Relaxed surfaces of KSnAsTe (P4/mbm)

Miller indices refer to the conventional cell with roughly a = 8.2 Å, c = 7.3 Å. A slab's termination, or an adsorbate's site, needn't be the most stable one. Unless it was free, the lattice is the bulk crystal's, which may come from another functional.

A (111) slab (12 As, 12 K, 12 Sn and 12 Te atoms), relaxed in r2SCAN+rVV10:
48
Lattice="10.9854 0 0 4.5506 9.9986 0 0 0 29.2109" pbc="T T F"
As 5.055 3.149 7.449
Sn 4.721 0.379 7.9
Te 10.921 3.292 8.351
As 6.692 1.963 8.631
K 7.782 5.059 8.756
Sn 2.701 3.493 9.033
K 4.781 9.897 8.969
Te 9.899 7.409 9.969
Te 3.099 0.94 10.342
As 5.38 6.938 10.722
Sn 10.695 3.328 11.218
K 13.074 8.449 11.153
K 5.506 3.501 11.307
Sn 7.655 8.127 11.314
Te 13.107 4.816 11.597
As 10.72 0.92 12.243
As 8.57 4.406 12.26
Te 6.211 0.461 13.046
Sn 8.608 2.015 13.315
Sn 5.403 7.055 13.334
K 10.703 6.847 13.463
K 2.978 1.962 13.641
As 7.569 8.374 13.903
Te 13.961 7.917 14.552
Te 5.344 4.507 14.659
As 11.736 4.05 15.308
K 0.79 0.463 15.57
K 8.602 5.576 15.748
Sn 6.145 0.411 15.896
Sn 2.916 5.368 15.877
Te 8.543 1.964 16.165
As 4.034 1.505 16.968
As 10.734 8.018 16.951
Te 6.197 7.608 17.614
Sn 11.649 4.297 17.897
K 13.798 8.922 17.904
Sn 8.61 9.096 17.993
K 6.23 3.975 18.057
As 2.939 5.485 18.489
Te 11.655 1.485 18.869
Te 9.405 5.015 19.242
K 3.538 2.526 20.242
Sn 5.618 8.931 20.178
K 11.522 7.364 20.455
As 8.062 0.462 20.58
Te 8.384 9.132 20.86
Sn 10.033 2.046 21.311
As 14.25 9.275 21.762

A (201) slab (12 As, 12 K, 12 Sn and 12 Te atoms), relaxed in r2SCAN+rVV10:
48
Lattice="8.4077 0 0 0 16.4515 0 0 0 25.2933" pbc="T T F"
As 2.708 6.798 7.8
As 1.496 15.024 7.8
K 0.055 4.299 8.063
K 4.149 12.525 8.063
Te 2.818 2.188 8.268
Te 1.385 10.413 8.268
Sn 3.758 4.643 8.684
Sn 0.446 12.869 8.684
Te 6.845 1.684 9.572
Te 5.767 9.91 9.572
Sn 4.249 7.535 9.766
Sn 8.363 15.761 9.766
K 0.062 7.508 9.912
K 4.141 15.734 9.912
As 5.702 5.377 10.208
As 6.91 13.603 10.208
As 1.435 4.663 11.381
As 2.769 12.889 11.381
K 4.106 2.457 11.807
Sn 8.382 2.552 11.81
K 0.098 10.683 11.807
Sn 4.23 10.778 11.81
Te 1.42 0.106 12.083
Te 2.784 8.331 12.083
Te 6.987 7.752 13.21
Te 5.624 15.978 13.21
Sn 0.026 5.306 13.483
K 4.302 5.401 13.486
Sn 4.178 13.532 13.483
K 8.31 13.626 13.486
As 6.973 3.194 13.913
As 5.639 11.42 13.913
As 2.706 2.48 15.086
As 1.498 10.706 15.086
K 8.345 0.35 15.381
K 4.266 8.575 15.381
Sn 4.159 0.322 15.527
Sn 0.045 8.548 15.527
Te 1.563 6.174 15.721
Te 2.641 14.4 15.721
Sn 4.65 3.214 16.609
Sn 7.962 11.44 16.609
Te 5.589 5.67 17.026
Te 7.022 13.896 17.026
K 8.353 3.559 17.231
K 4.259 11.784 17.231
As 5.7 1.06 17.494
As 6.912 9.286 17.494
